Relaxed point defects in In2SiS3 (P-1)

Each is one defect in a periodic cell, named by the atoms that it adds and removes. Nearby atoms may have rearranged, and its site needn't be the most stable one. Unless it was free, the lattice is the bulk crystal's, which may come from another functional.

One interstitial H atom (HIn16S24Si8, charge +1), loosely relaxed in r2SCAN+rVV10:
49
Lattice="5.9242 -3.4239 7.2827 6.6166 3.4489 -7.5927 3.2582 9.5187 7.2866" pbc="T T T"
In 6.057 2.941 -4.905
S 8.498 6.496 -3.95
Si 8.428 4.763 -2.614
S 6.432 4.256 -2.21
In 10.361 1.978 -1.003
In 9.054 8.414 -1.017
In 4.251 2.089 -0.938
S 9.569 5.004 -0.893
S 7.854 1.49 0.388
S 6.546 7.971 0.395
In 7.116 4.522 0.534
S 1.56 1.283 0.559
S 9.705 8.651 1.741
S 11.003 2.18 1.752
S 4.722 2.157 1.851
Si 8.998 1.699 2.115
Si 7.696 8.177 2.12
In 5.935 -0.469 2.336
Si 2.778 1.61 2.326
In 10.669 6.018 2.407
In 4.603 6.083 2.354
S 8.873 -0.044 3.422
S 7.6 6.426 3.408
S 13.126 9.558 3.384
S 8.197 3.136 3.539
S 2.632 -0.133 3.566
S 6.885 9.597 3.551
In 11.198 3.437 4.562
In 4.949 3.54 4.573
In 9.957 9.865 4.555
Si 13.068 7.803 4.673
Si 8.063 1.397 4.839
Si 6.787 7.853 4.843
S 11.071 7.281 5.068
S 6.055 0.928 5.199
S 4.791 7.326 5.205
In 8.785 5.095 6.415
S 14.21 8.022 6.396
S 9.195 1.596 6.58
S 7.939 8.05 6.567
H 7.03 -0.851 7.837
S 6.219 4.473 7.795
In 11.738 7.537 7.812
In 6.575 1.525 7.877
In 5.429 7.41 7.926
S 9.333 5.263 9.177
Si 7.351 4.707 9.555
S 7.259 2.945 10.815
In 9.533 6.505 11.951

One interstitial H atom (HIn16S24Si8, charge -1), loosely relaxed in r2SCAN+rVV10:
49
Lattice="5.9242 -3.4239 7.2827 6.6166 3.4489 -7.5927 3.2582 9.5187 7.2866" pbc="T T T"
In 6.548 3.098 -5.17
S 9.181 3.084 -3.811
S 8.477 6.487 -3.626
Si 8.48 4.598 -2.571
S 6.438 4.215 -2.129
In 10.444 1.998 -1.059
In 9.157 8.485 -0.961
In 4.096 1.97 -0.878
S 9.645 4.901 -0.841
S 7.942 1.524 0.285
S 6.647 7.945 0.371
S 1.553 1.646 0.618
In 7.154 4.44 0.557
H 2.64 4.151 1.687
S 11.016 2.242 1.794
S 9.768 8.678 1.769
S 4.737 2.283 1.934
Si 2.684 2.726 2.004
Si 9.02 1.676 2.066
Si 7.765 8.17 2.108
In 4.732 5.998 2.392
In 10.764 5.962 2.372
In 5.143 -0.417 2.574
S 8.896 -0.093 3.307
S 7.673 6.419 3.401
S 13.235 9.491 3.396
S 8.128 3.078 3.473
S 6.914 9.576 3.526
In 11.226 3.318 4.544
In 9.987 10.012 4.516
Si 8.033 1.301 4.705
Si 13.1 7.728 4.657
In 4.859 3.422 4.825
Si 6.843 7.837 4.826
S 11.09 7.294 5.033
S 6.03 0.766 5.057
S 4.856 7.301 5.215
In 8.762 4.963 6.383
S 14.244 7.926 6.379
S 9.102 1.559 6.466
S 7.994 8.045 6.544
In 6.404 1.159 7.785
S 6.256 4.581 7.794
In 11.667 7.553 7.806
In 5.551 7.497 7.944
S 9.409 5.149 9.141
Si 7.413 4.655 9.527
S 7.273 2.878 10.774
In 9.589 6.539 11.952

One interstitial H atom (HIn16S24Si8, atomic moments summing to 0.7 μB), loosely relaxed in r2SCAN+rVV10:
49
Lattice="5.9242 -3.4239 7.2827 6.6166 3.4489 -7.5927 3.2582 9.5187 7.2866" pbc="T T T"
In 6.601 3.021 -5.191
S 9.239 2.971 -3.667
S 8.604 6.417 -3.665
Si 8.508 4.568 -2.543
S 6.452 4.225 -2.166
In 10.413 2.191 -0.976
In 4.126 1.861 -0.948
In 9.177 8.523 -0.934
S 9.612 4.86 -0.762
S 7.994 1.6 0.176
S 6.654 7.983 0.35
In 7.034 4.445 0.533
S 1.608 1.462 0.633
H 2.802 4 1.585
S 11.016 2.161 1.745
S 9.779 8.64 1.758
S 4.84 2.07 1.885
Si 8.986 1.693 2.025
Si 2.792 2.552 1.963
Si 7.761 8.197 2.105
In 10.743 5.919 2.385
In 4.75 6.081 2.375
In 5.215 -0.463 2.826
S 8.699 -0.041 3.279
S 8.144 3.159 3.392
S 7.622 6.468 3.421
S 13.175 9.42 3.378
S 6.913 9.639 3.485
In 11.223 3.297 4.52
In 10 9.948 4.521
Si 13.079 7.662 4.643
Si 7.972 1.427 4.685
In 4.832 3.711 4.718
Si 6.826 7.932 4.825
S 11.082 7.198 5.024
S 5.937 1.053 5.124
S 4.829 7.453 5.257
S 9.109 1.626 6.412
In 8.778 4.934 6.396
S 14.225 7.927 6.365
S 8.004 8.14 6.531
In 6.512 1.247 7.846
S 6.268 4.473 7.779
In 11.625 7.501 7.797
In 5.63 7.532 7.972
S 9.388 5.176 9.152
Si 7.411 4.601 9.521
S 7.31 2.826 10.778
In 9.268 6.531 12.146

One interstitial Mg atom (In16MgS24Si8, charge +2), loosely relaxed in r2SCAN+rVV10:
49
Lattice="5.9242 -3.4239 7.2827 6.6166 3.4489 -7.5927 3.2582 9.5187 7.2866" pbc="T T T"
In 6.356 2.249 -4.249
S 8.464 6.569 -3.932
Si 8.401 4.834 -2.644
S 6.433 4.264 -2.193
In 10.258 2.333 -1.124
In 9.193 8.288 -0.997
In 4.162 2.128 -0.91
S 9.582 5.034 -0.921
S 7.836 1.526 0.3
S 1.598 1.532 0.443
S 6.659 7.938 0.395
Mg 12.034 0.333 0.477
In 7.082 4.532 0.569
S 10.992 2.198 1.701
S 9.837 8.617 1.726
S 4.665 2.245 1.844
Si 8.989 1.641 2.046
Si 7.837 8.135 2.106
Si 2.679 1.71 2.244
In 10.964 6.036 2.321
In 5.791 -0.347 2.359
In 4.683 6.112 2.406
S 8.867 -0.08 3.345
S 7.727 6.413 3.422
S 2.596 -0.052 3.521
S 8.197 3.096 3.453
S 7.036 9.598 3.52
In 5.009 3.536 4.547
In 11.154 3.451 4.585
Si 13.273 7.894 4.74
Si 8.074 1.366 4.768
Si 6.907 7.854 4.822
S 11.275 7.301 5.123
In 9.971 9.586 5.119
S 6.069 0.906 5.164
S 4.909 7.382 5.197
In 8.744 4.984 6.413
S 9.229 1.584 6.496
S 14.367 7.916 6.546
S 8.088 8.099 6.542
In 6.733 1.229 7.899
S 6.303 4.607 7.903
In 5.479 7.43 7.95
In 11.753 7.375 7.928
S 9.47 5.287 9.133
Si 7.488 4.793 9.616
S 7.432 3.033 10.89
S 6.751 6.21 11.107
In 9.908 6.647 11.689

One interstitial Mg atom (In16MgS24Si8), loosely relaxed in r2SCAN+rVV10:
49
Lattice="5.9242 -3.4239 7.2827 6.6166 3.4489 -7.5927 3.2582 9.5187 7.2866" pbc="T T T"
Mg 6.788 3.96 -4.874
Si 8.507 4.995 -2.514
S 6.496 4.423 -2.289
In 10.534 2.089 -1.005
In 9.017 8.352 -1.048
In 4.237 2.088 -0.809
S 9.583 5.257 -0.762
S 8.07 1.46 0.369
S 6.449 7.807 0.386
In 7.102 4.447 0.558
S 1.678 1.493 0.703
In 8.514 11.327 1.505
S 9.576 8.72 1.713
S 11.079 2.342 1.806
S 4.92 2.184 1.942
Si 7.584 8.105 2.092
Si 9.103 1.685 2.167
In 4.564 6.081 2.309
Si 2.945 1.778 2.353
In 10.959 6.052 2.445
S 7.556 6.377 3.399
S 13.054 9.671 3.378
S 8.993 0.006 3.516
S 8.226 3.148 3.528
S 6.772 9.534 3.502
S 2.671 0.074 3.691
S 2.034 3.228 3.709
In 5.143 3.557 4.667
In 9.986 9.911 4.692
In 11.082 3.598 4.782
Si 6.793 7.827 4.844
Si 13.142 7.988 4.754
Si 8.104 1.433 4.869
S 6.128 0.981 5.343
S 11.237 7.406 5.338
S 4.864 7.348 5.406
S 14.559 8.502 6.184
S 8.212 8.18 6.319
In 8.61 5.11 6.445
S 9.296 1.705 6.583
S 6.136 4.545 7.852
In 6.793 1.267 7.992
In 11.44 7.852 8.205
In 5.351 7.748 8.266
In 8.547 8.287 9.121
S 9.265 5.296 9.174
Si 7.264 4.785 9.581
S 7.237 3.066 10.908
In 9.752 6.571 12.044

One interstitial Mg atom (In16MgS24Si8, charge +1, atomic moments summing to 0.5 μB), loosely relaxed in r2SCAN+rVV10:
49
Lattice="5.9242 -3.4239 7.2827 6.6166 3.4489 -7.5927 3.2582 9.5187 7.2866" pbc="T T T"
In 6.536 2.1 -4.42
S 8.463 6.57 -3.969
Si 8.397 4.84 -2.677
S 6.437 4.292 -2.216
In 10.206 2.305 -1.139
S 9.586 5.049 -0.96
In 9.126 8.336 -0.994
In 4.216 2.152 -0.944
S 1.611 1.519 0.408
S 7.819 1.582 0.381
S 6.638 7.957 0.445
In 7.096 4.578 0.53
Mg 12.035 0.345 0.61
S 10.977 2.329 1.668
S 9.815 8.591 1.707
S 4.672 2.271 1.832
Si 9.009 1.73 2.091
Si 2.688 1.714 2.206
Si 7.828 8.132 2.154
In 5.882 -0.315 2.277
In 10.997 6.038 2.307
In 4.678 6.115 2.418
S 8.931 -0.03 3.353
S 2.626 -0.039 3.495
S 8.17 3.128 3.52
S 7.713 6.398 3.452
S 7.056 9.578 3.596
In 4.98 3.497 4.578
In 11.146 3.483 4.63
Si 13.254 7.852 4.707
Si 8.086 1.367 4.79
Si 6.872 7.813 4.867
S 11.287 7.218 5.072
S 6.087 0.876 5.18
S 4.855 7.372 5.196
In 9.941 9.69 5.25
In 8.74 5.007 6.402
S 9.24 1.584 6.52
S 14.35 7.974 6.507
S 7.975 7.93 6.639
In 6.741 1.216 7.912
S 6.296 4.519 7.887
In 5.444 7.4 7.95
In 11.777 7.406 7.869
S 9.464 5.295 9.108
Si 7.49 4.766 9.587
S 7.495 3.016 10.87
S 6.72 6.171 11.06
In 9.857 6.635 11.693

One interstitial O atom (In16OS24Si8, charge -2), loosely relaxed in r2SCAN+rVV10:
49
Lattice="5.9242 -3.4239 7.2827 6.6166 3.4489 -7.5927 3.2582 9.5187 7.2866" pbc="T T T"
In 6.65 3.044 -5.105
S 9.348 3.027 -3.759
S 8.595 6.431 -3.664
Si 8.6 4.567 -2.588
S 6.542 4.154 -2.268
In 10.534 2.004 -1.045
In 4.144 1.786 -0.887
In 9.187 8.491 -0.942
S 9.64 4.893 -0.789
S 7.959 1.501 0.235
S 6.629 8.014 0.298
In 7.101 4.439 0.454
S 1.605 1.323 0.653
O 2.424 4.223 1.401
S 11.008 2.146 1.805
S 9.703 8.599 1.8
S 4.723 2.27 1.897
Si 2.635 2.675 1.879
Si 8.987 1.668 2.04
In 4.29 5.523 1.969
Si 7.669 8.163 2.089
In 10.468 5.809 2.649
In 5.343 -0.352 2.735
S 8.09 3.16 3.343
S 8.812 -0.028 3.364
S 7.495 6.444 3.404
S 13.209 9.454 3.384
S 6.824 9.611 3.483
In 9.993 9.97 4.438
In 11.424 3.26 4.497
Si 8.152 1.497 4.749
In 4.951 3.606 4.702
Si 13.083 7.742 4.697
Si 6.763 7.905 4.833
S 11.068 7.359 5.113
S 6.192 1.003 5.305
S 4.81 7.446 5.39
S 9.538 1.947 6.219
In 8.766 4.949 6.404
S 14.22 7.967 6.422
S 8.003 8.205 6.495
S 6.28 4.413 7.805
In 11.686 7.572 7.849
In 5.673 7.602 8.031
In 6.152 1.317 8.146
S 9.387 5.053 9.167
Si 7.398 4.575 9.555
S 7.229 2.842 10.877
In 9.586 6.544 11.932

One interstitial O atom (In16OS24Si8), loosely relaxed in r2SCAN+rVV10:
49
Lattice="5.9242 -3.4239 7.2827 6.6166 3.4489 -7.5927 3.2582 9.5187 7.2866" pbc="T T T"
In 6.183 2.88 -5.05
S 8.508 6.865 -3.599
Si 8.4 5.009 -2.461
S 6.419 4.451 -2.078
In 10.35 2.161 -1.028
In 9.132 8.635 -1.019
S 9.615 5.135 -0.766
In 3.528 1.963 -0.588
S 6.675 8.069 0.312
S 7.93 1.487 0.385
In 7.1 4.399 0.59
O 1.888 2.482 1.061
S 9.823 8.841 1.723
S 11.093 2.116 1.75
In 4.665 6.076 2.023
Si 7.832 8.262 2.034
Si 9.072 1.643 2.127
S 4.736 2.407 2.057
In 10.885 6.128 2.306
Si 2.684 2.145 2.428
In 5.67 -0.332 2.519
S 7.807 6.431 3.211
S 8.91 -0.076 3.434
S 8.219 3.089 3.509
S 6.98 9.581 3.535
S 2.501 0.282 3.558
In 11.275 3.509 4.412
In 9.892 10.149 4.521
Si 13.034 8.042 4.616
Si 6.915 7.75 4.656
Si 8.085 1.362 4.826
In 5.013 3.438 4.878
S 4.914 7.113 4.937
S 11.064 7.487 5.015
S 6.108 0.78 5.231
In 8.915 4.951 6.338
S 14.197 8.211 6.331
S 7.966 7.842 6.47
S 9.147 1.651 6.594
In 5.672 7.061 7.398
S 6.227 4.717 7.847
In 11.706 7.68 7.807
S 4.755 9.144 7.932
In 6.666 1.045 8.042
S 9.426 5.393 9.071
Si 7.465 4.972 9.581
S 7.297 3.199 10.792
S 6.554 6.375 10.939
In 9.693 6.439 12.721

One interstitial O atom (In16OS24Si8, charge -1, atomic moments summing to 0.7 μB), loosely relaxed in r2SCAN+rVV10:
49
Lattice="5.9242 -3.4239 7.2827 6.6166 3.4489 -7.5927 3.2582 9.5187 7.2866" pbc="T T T"
In 6.683 3.013 -5.117
S 9.351 3.046 -3.757
S 8.521 6.461 -3.698
Si 8.604 4.602 -2.606
S 6.546 4.174 -2.264
In 10.538 1.992 -1.04
In 4.128 1.735 -0.896
In 9.169 8.481 -0.94
S 9.64 4.959 -0.814
S 7.97 1.494 0.251
S 6.66 7.962 0.305
In 7.127 4.45 0.472
S 1.55 1.28 0.641
S 11.017 2.104 1.833
Si 2.511 2.71 1.828
S 9.769 8.452 1.805
S 4.613 2.345 1.866
In 4.244 5.549 1.877
Si 8.975 1.654 2.067
Si 7.712 8.081 2.092
In 5.294 -0.271 2.712
In 10.69 5.803 2.736
S 8.798 -0.034 3.411
S 8.064 3.137 3.365
S 7.544 6.383 3.427
S 13.198 9.459 3.391
S 6.893 9.571 3.456
In 11.375 3.194 4.436
In 9.973 9.957 4.401
In 4.871 3.69 4.689
Si 13.107 7.755 4.721
Si 8.152 1.5 4.793
Si 6.785 7.871 4.815
S 11.089 7.309 5.094
S 4.816 7.444 5.351
S 6.213 1.042 5.46
S 9.592 1.98 6.219
In 8.831 5.008 6.397
S 14.212 7.986 6.46
S 7.992 8.182 6.503
S 6.361 4.282 7.821
In 11.667 7.565 7.866
In 5.626 7.582 7.985
In 6.109 1.491 8.116
O 8.16 0.809 8.603
S 9.402 5.126 9.182
Si 7.439 4.586 9.596
S 7.293 2.854 10.917
In 9.616 6.588 11.915

One interstitial B atom (BIn16S24Si8, charge +3), loosely relaxed in r2SCAN+rVV10:
49
Lattice="5.9242 -3.4239 7.2827 6.6166 3.4489 -7.5927 3.2582 9.5187 7.2866" pbc="T T T"
In 6.21 3 -4.821
S 8.569 6.673 -3.848
Si 8.514 4.881 -2.585
S 6.531 4.35 -2.146
In 4.778 1.349 -1.514
In 10.333 1.996 -0.984
In 8.913 8.532 -0.986
S 9.713 5.079 -0.895
B 3.483 2.737 -0.02
S 1.832 1.854 0.372
S 6.457 7.987 0.467
S 7.913 1.568 0.557
In 7.22 4.581 0.626
S 4.595 2.52 1.548
S 11.15 2.157 1.76
S 9.59 8.711 1.823
Si 9.151 1.693 2.23
Si 7.58 8.164 2.208
In 6.063 -0.425 2.251
Si 2.734 1.849 2.303
In 10.63 6.006 2.339
In 4.426 6.109 2.442
S 13.725 6.496 3.245
S 9.04 -0.15 3.417
S 2.707 0.078 3.482
S 7.522 6.423 3.507
S 12.922 9.668 3.489
S 6.641 9.571 3.599
S 8.452 3.021 3.814
In 10.187 9.696 4.205
In 11.463 3.543 4.449
Si 12.95 7.857 4.731
Si 8.178 1.169 4.892
Si 6.611 7.813 4.894
In 4.999 3.576 5.052
S 10.931 7.339 5.097
S 6.152 0.802 5.18
S 4.641 7.249 5.273
S 14.085 8.059 6.456
In 8.713 5.179 6.563
S 7.745 8.217 6.622
S 9.349 1.131 6.704
S 6.075 4.69 7.832
In 11.658 7.508 7.866
In 6.418 1.21 7.958
In 5.203 7.571 7.992
S 9.165 5.406 9.324
Si 7.179 4.822 9.59
In 9.466 6.504 12.101

One interstitial B atom (BIn16S24Si8, charge +1), loosely relaxed in r2SCAN+rVV10:
49
Lattice="5.9242 -3.4239 7.2827 6.6166 3.4489 -7.5927 3.2582 9.5187 7.2866" pbc="T T T"
In 6.234 3.193 -5.113
Si 8.555 4.811 -2.7
S 6.552 4.293 -2.377
In 10.596 2.198 -1.206
In 8.911 8.539 -1.058
S 9.646 4.995 -0.922
In 4.537 1.122 -0.823
S 6.384 8.036 0.327
S 2.114 1.536 0.434
In 6.979 4.689 0.37
S 7.63 1.572 0.498
B 5.846 1.253 1.139
S 10.922 2.297 1.569
S 9.543 8.611 1.681
Si 8.988 1.763 2.149
Si 7.544 8.127 2.072
S 5.07 2.492 2.245
In 10.801 6 2.204
In 6.151 -0.89 2.305
Si 3.027 1.752 2.282
In 4.351 5.938 2.499
S 7.412 6.344 3.305
S 13.744 6.435 3.344
S 8.986 -0.028 3.365
S 13.098 9.62 3.431
S 2.865 -0.026 3.485
S 6.741 9.523 3.541
S 2.063 3.127 3.639
S 8.212 3.133 3.599
In 9.956 10.099 4.192
In 11.209 3.5 4.653
Si 12.899 7.885 4.726
Si 6.604 7.729 4.761
Si 8.229 1.354 4.876
S 10.871 7.442 5.024
In 5.021 3.421 5.157
S 4.603 7.261 5.179
S 6.262 0.824 5.385
In 8.623 4.97 6.436
S 9.485 1.656 6.5
S 7.727 7.882 6.522
S 13.967 8.039 6.511
In 11.535 7.439 7.69
S 6.102 4.495 7.895
In 7.116 1.113 8.021
In 5.242 7.48 7.96
S 9.245 5.189 9.198
Si 7.257 4.702 9.617
In 9.492 6.485 11.954

One interstitial B atom (BIn16S24Si8, charge -1), loosely relaxed in r2SCAN+rVV10:
49
Lattice="5.9242 -3.4239 7.2827 6.6166 3.4489 -7.5927 3.2582 9.5187 7.2866" pbc="T T T"
In 6.354 3.026 -5.611
S 8.696 2.749 -3.474
Si 8.352 4.667 -2.562
S 6.387 4.606 -1.828
In 10.52 2.1 -1.056
In 4.329 2.263 -1.043
S 9.751 4.953 -1.01
In 8.967 8.396 -1.018
S 1.655 1.791 0.189
S 8.138 1.572 0.345
S 6.502 7.876 0.499
In 7.472 4.681 0.685
S 4.832 2.23 1.693
S 9.652 8.703 1.741
S 11.196 2.368 1.81
Si 2.846 1.447 1.907
Si 9.208 1.807 2.129
In 4.71 6.014 2.124
Si 7.659 8.208 2.189
In 5.495 -0.504 2.424
In 10.675 6.044 2.419
B 3.01 -0.425 2.53
S 9.187 0.074 3.424
S 1.968 2.718 3.518
S 8.262 3.19 3.518
S 7.558 6.499 3.556
S 13.175 9.472 3.563
S 6.84 9.643 3.599
In 4.789 3.408 4.459
In 11.328 3.595 4.556
In 9.93 9.885 4.604
Si 13.055 7.663 4.734
Si 8.134 1.421 4.759
S 6.134 0.84 4.988
Si 6.809 7.96 4.966
S 11.064 7.242 5.158
S 4.871 7.492 5.596
S 14.295 7.792 6.382
In 8.869 5.099 6.503
S 9.136 1.688 6.576
S 8.06 8.168 6.642
In 6.587 1.055 7.785
S 6.215 4.97 7.884
In 5.833 7.626 8.073
In 11.437 8.024 8.251
S 9.382 5.158 9.276
Si 7.365 4.741 9.636
S 7.159 2.874 10.729
In 9.574 6.7 12.15

One interstitial B atom (BIn16S24Si8, atomic moments summing to 0.5 μB), loosely relaxed in r2SCAN+rVV10:
49
Lattice="5.9242 -3.4239 7.2827 6.6166 3.4489 -7.5927 3.2582 9.5187 7.2866" pbc="T T T"
In 6.441 3.29 -5.835
S 8.844 2.748 -3.44
Si 8.403 4.658 -2.54
S 6.414 4.554 -1.881
In 4.343 2.291 -1.098
In 10.575 2.121 -0.991
In 8.928 8.312 -0.979
S 9.754 4.961 -0.949
S 1.619 1.786 0.244
S 8.129 1.638 0.301
S 6.446 7.889 0.518
In 7.425 4.595 0.669
S 4.852 2.294 1.676
S 9.605 8.628 1.751
Si 2.882 1.51 1.923
S 11.148 2.417 1.878
Si 9.149 1.817 2.117
In 4.703 5.937 2.109
Si 7.613 8.161 2.223
In 10.696 5.975 2.288
In 5.528 -0.342 2.425
B 2.975 -0.388 2.503
S 9.053 0.051 3.356
S 8.223 3.2 3.523
S 2.01 2.73 3.554
S 7.435 6.474 3.6
S 6.833 9.641 3.617
S 13.296 9.464 3.659
In 4.788 3.485 4.549
In 9.943 9.955 4.524
In 11.327 3.596 4.602
Si 8.104 1.42 4.736
Si 13.047 7.626 4.753
S 6.092 0.893 5.03
Si 6.762 7.978 5.004
S 11.019 7.258 5.067
S 4.821 7.619 5.736
S 9.14 1.648 6.541
In 8.831 5.055 6.497
S 14.113 7.666 6.539
S 8.092 8.149 6.632
In 6.614 1.076 7.819
In 11.502 7.629 7.883
S 6.207 4.962 7.975
In 5.96 7.589 8.103
S 9.415 5.132 9.289
Si 7.414 4.727 9.699
S 7.201 2.852 10.778
In 9.709 6.843 11.986

One interstitial B atom (BIn16S24Si8, charge +2, atomic moments summing to 0.5 μB), loosely relaxed in r2SCAN+rVV10:
49
Lattice="5.9242 -3.4239 7.2827 6.6166 3.4489 -7.5927 3.2582 9.5187 7.2866" pbc="T T T"
In 6.162 2.977 -4.849
S 8.573 6.651 -3.818
Si 8.486 4.851 -2.572
S 6.491 4.376 -2.137
In 4.663 1.362 -1.566
In 10.273 1.957 -0.99
S 9.674 5.011 -0.869
In 8.995 8.566 -0.875
B 3.372 2.661 -0.059
S 1.712 1.816 0.421
S 6.544 7.989 0.446
S 7.871 1.552 0.601
In 7.188 4.586 0.625
S 4.538 2.428 1.489
S 11.099 2.186 1.771
S 9.558 8.907 1.925
In 6.07 -0.44 2.218
Si 7.594 8.226 2.232
Si 9.119 1.697 2.263
Si 2.692 1.822 2.306
In 10.696 6.252 2.32
In 4.532 5.947 2.459
S 13.773 6.441 3.284
S 8.992 -0.153 3.437
S 2.68 0.054 3.492
S 7.56 6.457 3.501
S 6.537 9.555 3.607
S 8.417 3.018 3.847
In 11.453 3.605 4.383
In 10.411 10.144 4.414
Si 13.018 7.899 4.696
Si 8.12 1.161 4.916
Si 6.582 7.797 4.895
In 4.941 3.579 5.087
S 10.971 7.541 5.059
S 6.094 0.783 5.171
S 4.625 7.182 5.254
In 8.714 5.226 6.462
S 14.123 8.061 6.455
S 7.675 8.185 6.645
S 9.237 1.099 6.749
In 11.686 7.509 7.807
S 6.113 4.6 7.866
In 6.36 1.18 7.974
In 5.189 7.522 8.007
S 9.335 5.166 9.18
Si 7.336 4.713 9.558
S 6.603 6.189 10.982
In 9.498 6.471 11.984

One interstitial Fe atom (FeIn16S24Si8, charge +2, atomic moments summing to 3.7 μB), relaxed in r2SCAN+rVV10:
49
Lattice="5.9242 -3.4239 7.2827 6.6166 3.4489 -7.5927 3.2582 9.5187 7.2866" pbc="T T T"
In 6.389 3.027 -5.216
S 8.521 6.562 -3.951
Si 8.391 4.83 -2.595
S 6.412 4.381 -2.152
In 10.393 2.105 -1.092
In 8.948 8.467 -1.08
S 9.656 5.057 -0.949
In 4.289 1.917 -0.813
S 7.999 1.62 0.443
S 6.456 8.012 0.43
S 1.69 1.49 0.467
In 7.141 4.515 0.543
S 11.164 2.356 1.695
S 9.625 8.67 1.706
S 4.795 2.166 1.944
Si 2.787 1.669 2.226
Si 9.144 1.823 2.163
Si 7.616 8.165 2.152
In 10.562 6.249 2.265
In 5.988 -0.481 2.407
In 4.577 5.935 2.436
Fe 12.384 4.187 2.589
S 13.743 6.332 3.241
S 9.084 0.021 3.375
S 7.574 6.397 3.411
S 13.075 9.523 3.355
S 2.584 -0.045 3.55
S 8.354 3.187 3.65
S 6.894 9.578 3.627
In 9.927 10.078 4.454
Si 12.933 7.804 4.671
Si 8.236 1.369 4.831
In 4.955 3.441 4.807
Si 6.764 7.795 4.878
S 10.924 7.359 5.039
In 11.052 3.708 5.056
S 6.238 0.851 5.247
S 4.766 7.275 5.228
S 14.116 7.983 6.371
S 9.329 1.521 6.62
In 8.72 5.146 6.577
S 7.893 7.912 6.636
In 6.943 1.016 7.768
S 6.22 4.459 7.752
In 11.657 7.585 7.816
In 5.38 7.441 7.935
S 9.296 5.154 9.236
Si 7.287 4.653 9.531
In 9.477 6.458 12.046

One interstitial Fe atom (FeIn16S24Si8, charge +4), loosely relaxed in r2SCAN+rVV10:
49
Lattice="5.9242 -3.4239 7.2827 6.6166 3.4489 -7.5927 3.2582 9.5187 7.2866" pbc="T T T"
In 5.827 3.193 -5.464
S 8.068 6.423 -3.994
S 8.596 3.255 -3.915
Si 7.83 4.766 -2.56
S 5.803 4.596 -2.002
In 9.421 8.478 -1.075
In 10.095 2.162 -0.938
In 3.684 1.965 -0.822
S 9.025 4.942 -0.818
S 7.004 8.283 0.181
In 6.706 4.483 0.433
S 1.144 1.28 0.509
S 7.566 1.945 0.752
S 10.137 8.699 1.55
S 10.851 2.618 1.845
S 4.286 1.936 1.981
Si 8.081 8.332 1.977
In 5.99 -0.477 2.139
Si 2.27 1.435 2.251
Si 8.859 2.132 2.428
In 10.777 6.319 2.41
In 5.158 5.663 2.589
Fe 12.315 4.346 2.663
S 7.98 6.469 3.104
S 8.642 0.254 3.528
S 7.32 9.599 3.543
S 8.068 3.422 3.967
In 4.301 3.536 4.383
Si 13.346 7.664 4.535
Si 7.244 7.76 4.739
In 11.151 4.022 4.889
Si 7.76 1.555 5.006
S 11.337 7.469 5.049
In 10.084 10.156 5.019
S 5.295 7.15 5.151
S 5.649 1.304 5.342
S 14.715 7.755 6.126
S 8.451 7.776 6.454
In 9.166 4.987 6.702
S 8.779 1.324 6.833
S 6.764 4.389 7.601
In 12.192 7.707 7.76
In 6.387 1.164 7.861
In 5.893 7.442 7.94
S 9.845 4.538 9.256
Si 7.726 4.302 9.461
S 7.271 2.564 10.745
S 7.009 5.86 10.763
In 9.863 6.331 12.045

One interstitial Fe atom (FeIn16S24Si8, atomic moments summing to 2.1 μB), relaxed in r2SCAN+rVV10:
49
Lattice="5.9242 -3.4239 7.2827 6.6166 3.4489 -7.5927 3.2582 9.5187 7.2866" pbc="T T T"
In 6.226 3.057 -4.998
S 8.461 6.508 -3.999
Si 8.384 4.773 -2.661
S 6.423 4.289 -2.195
In 10.459 2.059 -0.994
S 9.633 5.016 -0.996
In 9.046 8.489 -1.003
In 4.198 1.98 -0.847
S 1.676 1.397 0.435
S 6.554 8.018 0.449
S 8.025 1.6 0.488
In 7.134 4.556 0.508
S 11.194 2.383 1.758
S 9.699 8.689 1.81
S 4.756 2.197 1.893
In 10.584 6.007 2.003
Si 2.756 1.64 2.197
Si 9.193 1.845 2.202
Si 7.691 8.197 2.188
In 6.108 -0.358 2.299
In 4.563 5.938 2.546
Fe 12.457 4.303 2.603
S 13.708 6.226 3.217
S 9.079 0.051 3.435
S 13.074 9.447 3.353
S 2.631 -0.091 3.512
S 7.563 6.443 3.457
S 8.318 3.211 3.643
S 6.89 9.62 3.621
In 9.944 9.966 4.593
Si 12.964 7.716 4.664
In 4.823 3.405 4.779
Si 8.209 1.424 4.866
In 11.121 3.962 4.865
Si 6.753 7.856 4.893
S 10.977 7.292 5.146
S 6.21 0.86 5.198
S 4.75 7.365 5.25
S 14.182 7.951 6.348
In 8.681 5.073 6.522
S 7.89 8.006 6.636
S 9.253 1.581 6.667
S 6.208 4.425 7.726
In 6.81 1.059 7.807
In 11.773 7.548 7.827
In 5.351 7.565 7.987
S 9.269 5.093 9.209
Si 7.256 4.561 9.52
In 9.443 6.523 11.896

One interstitial Fe atom (FeIn16S24Si8, charge -2), loosely relaxed in r2SCAN+rVV10:
49
Lattice="5.9242 -3.4239 7.2827 6.6166 3.4489 -7.5927 3.2582 9.5187 7.2866" pbc="T T T"
In 6.461 3.183 -5.061
S 8.168 6.482 -3.926
Si 8.444 4.769 -2.652
S 6.531 4.089 -2.074
S 9.677 5.153 -1.004
In 8.973 8.462 -1.045
In 4.114 2.04 -0.916
In 11.281 1.71 -0.681
S 1.681 1.034 0.165
S 8.269 1.57 0.353
S 6.519 7.966 0.479
In 7.406 4.451 0.55
Fe 12.998 2.166 1.445
S 9.653 8.685 1.741
S 4.495 2.338 1.814
In 10.885 6.063 1.971
In 6.093 -0.207 2.059
Si 2.541 1.578 2.116
Si 9.133 1.851 2.214
Si 7.687 8.185 2.187
S 11.022 2.767 2.31
In 4.546 6.09 2.416
S 9.013 0.008 3.382
S 13.174 9.58 3.405
S 7.535 6.455 3.486
S 2.775 -0.078 3.553
S 8.03 3.119 3.594
S 6.891 9.639 3.594
In 9.804 10.275 4.357
In 4.838 3.36 4.622
Si 12.996 7.809 4.658
Si 8.036 1.325 4.805
Si 6.664 7.89 4.872
S 11.008 7.311 5.019
S 6.049 0.753 5.071
In 11.229 3.342 5.056
S 4.625 7.479 5.103
In 8.553 5.094 6.343
S 14.106 7.942 6.421
S 9.115 1.462 6.592
S 7.717 7.992 6.659
In 11.649 7.529 7.718
S 6.088 4.555 7.809
In 6.596 1.015 7.9
In 5.129 7.532 7.893
S 9.267 5.212 9.043
Si 7.287 4.724 9.509
S 7.215 2.961 10.78
In 9.507 6.869 11.662
